Relaxed structures: F-43m InAs(111)A on P-3m1 MgBe2N2(0001)

4 cells of InAs(111)A on 9 of MgBe2N2(0001), with [1-10] along [11-20]; the film is strained by +2.4% and +2.4% in the plane and −1.4% along its normal. The learned potential PET-MAD placed the film on the substrate, for up to three pairs of terminations. DFT then relaxed up to 6 Å on each side of the interface, with the rest of the substrate held and the rest of the film rigid, and the same atoms of each slab alone.

The strained slab of F-43m InAs(111)A alone (28 As and 28 In atoms), relaxed in r2SCAN+rVV10:
56
Lattice="8.8116 0 0 -4.4058 7.6311 0 0 0 35.84" pbc="T T F"
In 4.394 1.517 6.741
In -2.034 5.642 6.74
In 2.033 5.629 6.742
As 1.935 0.599 6.785
As 6.844 0.576 6.789
As 0.004 3.988 6.788
As 4.409 4.259 6.829
In 6.615 0.449 9.462
In 2.183 0.454 9.458
In -0.003 4.247 9.461
In 4.403 4.26 9.52
As 2.195 2.988 10.336
As 6.609 2.985 10.335
As -0.008 6.804 10.325
As 4.4 6.808 10.336
In 2.2 2.983 12.972
In 6.606 2.983 12.972
In -0.003 6.798 12.972
In 4.403 6.798 12.972
As -0.003 1.711 13.794
As 4.402 1.711 13.794
As -2.206 5.526 13.794
As 2.199 5.526 13.794
In -0.003 1.711 16.436
In 4.403 1.711 16.436
In -2.206 5.527 16.436
In 2.2 5.527 16.436
As 2.199 0.439 17.259
As 6.605 0.439 17.259
As -0.004 4.254 17.259
As 4.402 4.254 17.259
In 2.2 0.439 19.901
In 6.606 0.439 19.901
In -0.003 4.255 19.901
In 4.403 4.255 19.901
As 2.199 2.983 20.724
As 6.605 2.983 20.724
As -0.004 6.798 20.724
As 4.402 6.798 20.724
In 2.2 2.983 23.366
In 6.606 2.983 23.366
In -0.003 6.798 23.366
In 4.403 6.798 23.366
As -2.206 5.527 23.782
As 0.003 1.714 24.285
As 4.396 1.714 24.284
As 2.201 5.517 24.282
In -2.198 5.522 26.277
In -0.136 1.626 26.984
In 4.537 1.629 26.983
In 2.203 5.671 26.981
As 2.202 0.279 27.628
As -0.134 4.324 27.631
As 4.542 4.326 27.63
As 6.605 0.431 28.098
In -2.201 5.521 29.103

The interface (28 As, 72 Be, 28 In, 36 Mg and 72 N atoms), relaxed in r2SCAN+rVV10:
236
Lattice="8.8116 0 0 -4.4058 7.6311 0 0 0 57.6" pbc="T T F"
Be 1.471 0.849 6.84
Be 4.408 0.849 6.84
Be 7.346 0.849 6.84
Be 0.003 3.392 6.84
Be 2.94 3.392 6.84
Be 5.877 3.392 6.84
Be -1.466 5.936 6.84
Be 1.471 5.936 6.84
Be 4.408 5.936 6.84
N 0.002 1.696 7.188
N 2.939 1.696 7.188
N 5.877 1.696 7.188
N -1.467 4.24 7.188
N 1.471 4.24 7.188
N 4.408 4.24 7.188
N -2.935 6.784 7.188
N 0.002 6.784 7.188
N 2.939 6.784 7.188
Mg 0.005 0.002 8.635
Mg 2.943 0.002 8.635
Mg 5.88 0.002 8.635
Mg -1.463 2.545 8.635
Mg 1.474 2.545 8.635
Mg 4.411 2.545 8.635
Mg -2.932 5.089 8.635
Mg 0.005 5.089 8.635
Mg 2.943 5.089 8.635
N 1.473 0.849 10.036
N 4.41 0.849 10.036
N 7.347 0.849 10.036
N 0.004 3.393 10.036
N 2.941 3.393 10.036
N 5.878 3.393 10.036
N -1.465 5.936 10.036
N 1.473 5.936 10.036
N 4.41 5.936 10.036
Be 0.003 1.697 10.508
Be 2.94 1.697 10.508
Be 5.877 1.697 10.508
Be -1.466 4.241 10.508
Be 1.471 4.241 10.508
Be 4.409 4.241 10.508
Be -2.934 6.785 10.508
Be 0.003 6.785 10.508
Be 2.94 6.785 10.508
Be 1.469 0.848 11.8
Be 4.406 0.848 11.8
Be 7.343 0.848 11.8
Be 0 3.392 11.8
Be 2.937 3.392 11.8
Be 5.874 3.392 11.8
Be -1.469 5.935 11.8
Be 1.469 5.935 11.8
Be 4.406 5.935 11.8
N 0 1.696 12.279
N 2.937 1.696 12.279
N 5.874 1.696 12.279
N -1.469 4.239 12.279
N 1.469 4.239 12.279
N 4.406 4.239 12.279
N -2.937 6.783 12.279
N 0 6.783 12.279
N 2.937 6.783 12.279
Mg 0 0 13.676
Mg 2.937 0 13.676
Mg 5.874 0 13.676
Mg -1.469 2.544 13.676
Mg 1.469 2.544 13.676
Mg 4.406 2.544 13.676
Mg -2.937 5.087 13.676
Mg 0 5.087 13.676
Mg 2.937 5.087 13.676
N 1.469 0.848 15.072
N 4.406 0.848 15.072
N 7.343 0.848 15.072
N 0 3.392 15.072
N 2.937 3.392 15.072
N 5.874 3.392 15.072
N -1.469 5.935 15.072
N 1.469 5.935 15.072
N 4.406 5.935 15.072
Be 0 1.696 15.552
Be 2.937 1.696 15.552
Be 5.874 1.696 15.552
Be -1.469 4.239 15.552
Be 1.469 4.239 15.552
Be 4.406 4.239 15.552
Be -2.937 6.783 15.552
Be 0 6.783 15.552
Be 2.937 6.783 15.552
Be 1.469 0.848 16.853
Be 4.406 0.848 16.853
Be 7.343 0.848 16.853
Be 0 3.392 16.853
Be 2.937 3.392 16.853
Be 5.874 3.392 16.853
Be -1.469 5.935 16.853
Be 1.469 5.935 16.853
Be 4.406 5.935 16.853
N 0 1.696 17.332
N 2.937 1.696 17.332
N 5.874 1.696 17.332
N -1.469 4.239 17.332
N 1.469 4.239 17.332
N 4.406 4.239 17.332
N -2.937 6.783 17.332
N 0 6.783 17.332
N 2.937 6.783 17.332
Mg 0 0 18.729
Mg 2.937 0 18.729
Mg 5.874 0 18.729
Mg -1.469 2.544 18.729
Mg 1.469 2.544 18.729
Mg 4.406 2.544 18.729
Mg -2.937 5.087 18.729
Mg 0 5.087 18.729
Mg 2.937 5.087 18.729
N 1.469 0.848 20.126
N 4.406 0.848 20.126
N 7.343 0.848 20.126
N 0 3.392 20.126
N 2.937 3.392 20.126
N 5.874 3.392 20.126
N -1.469 5.935 20.126
N 1.469 5.935 20.126
N 4.406 5.935 20.126
Be 0 1.696 20.605
Be 2.937 1.696 20.605
Be 5.874 1.696 20.605
Be -1.469 4.239 20.605
Be 1.469 4.239 20.605
Be 4.406 4.239 20.605
Be -2.937 6.783 20.605
Be 0 6.783 20.605
Be 2.937 6.783 20.605
Be 1.469 0.847 21.908
Be 4.402 0.844 21.905
Be 7.342 0.841 21.901
Be -0.001 3.393 21.898
Be 2.937 3.392 21.898
Be 5.871 3.389 21.89
Be -1.469 5.937 21.901
Be 1.469 5.935 21.901
Be 4.402 5.937 21.9
N 0.002 1.694 22.385
N 2.931 1.694 22.388
N 5.871 1.692 22.367
N -1.469 4.238 22.365
N 1.467 4.241 22.377
N 4.403 4.236 22.363
N -2.938 6.786 22.381
N -0.002 6.782 22.38
N 2.934 6.782 22.373
Mg 7.331 2.542 23.755
Mg 1.463 2.571 23.784
Mg 4.408 2.551 23.772
Mg -0.009 5.087 23.78
Mg 2.948 5.082 23.781
Mg 5.863 5.075 23.761
Mg -1.477 7.612 23.814
Mg 1.463 7.629 23.779
Mg 4.404 7.616 23.803
N 4.4 0.846 25.232
N 7.327 0.846 25.212
N 1.462 0.908 25.223
N -0.01 3.409 25.219
N 2.936 3.403 25.229
N 5.88 3.372 25.169
N -1.464 5.906 25.208
N 1.463 5.936 25.248
N 4.384 5.915 25.155
Be 5.87 1.694 25.559
Be -0.087 1.768 25.617
Be 2.992 1.756 25.614
Be -1.476 4.227 25.564
Be 1.467 4.247 25.582
Be 4.412 4.239 25.621
Be -0.003 6.774 25.597
Be 2.931 6.774 25.575
Be -2.956 6.578 25.703
As 1.309 0.539 27.239
In 5.341 4.691 28.296
In 3.119 0.836 29.224
In 8.051 0.851 29.218
In 1.052 4.56 29.524
As 1.141 7.237 29.63
As -1.283 3.4 29.753
As 3.365 3.387 29.863
As -3.255 6.869 30.062
In -1.171 3.381 32.442
In 1.052 7.213 32.394
In 3.254 3.382 32.5
In -3.363 7.208 32.623
As 1.047 2.112 33.32
As 5.452 2.112 33.32
As -1.156 5.928 33.32
As 3.249 5.928 33.32
In 1.047 2.112 35.962
In 5.453 2.112 35.962
In -1.156 5.928 35.962
In 3.25 5.928 35.962
As 3.249 0.84 36.785
As 7.655 0.84 36.785
As 1.047 4.656 36.785
As 5.452 4.656 36.785
In 3.25 0.841 39.427
In 7.655 0.841 39.427
In 1.047 4.656 39.427
In 5.453 4.656 39.427
As -1.156 3.384 40.25
As 3.249 3.384 40.25
As -3.359 7.2 40.25
As 1.047 7.2 40.25
In -1.156 3.384 42.892
In 3.25 3.384 42.892
In -3.359 7.2 42.892
In 1.047 7.2 42.892
As 1.047 2.112 43.714
As 5.452 2.112 43.714
As -1.156 5.928 43.714
As 3.249 5.928 43.714
In -1.158 5.927 46.339
In 1.032 2.1 46.356
In 5.468 2.1 46.355
In 3.249 5.942 46.355
As 7.655 0.836 47.149
As 3.252 0.862 47.19
As 1.066 4.641 47.185
As 5.431 4.639 47.185
In 3.251 0.316 49.77
In 7.658 0.838 49.784
In 0.599 4.912 49.769
In 5.915 4.92 49.763
As -1.155 3.325 50.902
As -3.405 7.225 50.9
As 1.097 7.225 50.896

The strained slab of F-43m InAs(111)A alone (28 As and 28 In atoms), relaxed in r2SCAN+rVV10:
56
Lattice="8.8116 0 0 -4.4058 7.6311 0 0 0 38.4" pbc="T T F"
As -1.228 5.905 7.261
In 3.19 0.531 8.9
In 0.721 4.782 8.896
In 5.636 4.767 8.901
As 3.179 3.361 9.464
In 7.61 0.805 9.928
As -1.219 3.355 10.071
As -3.403 7.161 10.088
As 0.987 7.176 10.069
In 3.186 3.353 12.319
In -1.221 3.342 12.688
In -3.435 7.175 12.699
In 0.992 7.174 12.686
As 0.983 2.081 13.429
As 5.389 2.081 13.429
As -1.22 5.896 13.429
As 3.186 5.896 13.429
In 0.983 2.081 16.071
In 5.389 2.081 16.071
In -1.22 5.897 16.071
In 3.186 5.897 16.071
As 3.186 0.809 16.893
As 7.591 0.809 16.893
As 0.983 4.624 16.893
As 5.389 4.624 16.893
In 3.186 0.809 19.536
In 7.592 0.809 19.536
In 0.983 4.625 19.536
In 5.389 4.625 19.536
As -1.22 3.353 20.358
As 3.186 3.353 20.358
As -3.423 7.168 20.358
As 0.983 7.168 20.358
In -1.22 3.353 23
In 3.186 3.353 23
In -3.423 7.168 23
In 0.983 7.168 23
As 0.983 2.081 23.823
As 5.389 2.081 23.823
As -1.22 5.896 23.823
As 3.186 5.896 23.823
In -1.221 5.895 26.447
In 0.968 2.069 26.465
In 5.405 2.069 26.463
In 3.185 5.911 26.464
As 3.188 0.831 27.298
As 7.592 0.805 27.258
As 1.002 4.61 27.293
As 5.367 4.608 27.293
In 3.188 0.285 29.878
In 7.594 0.807 29.892
In 0.536 4.881 29.877
In 5.851 4.889 29.871
As -1.219 3.293 31.01
As -3.469 7.193 31.009
As 1.034 7.194 31.005
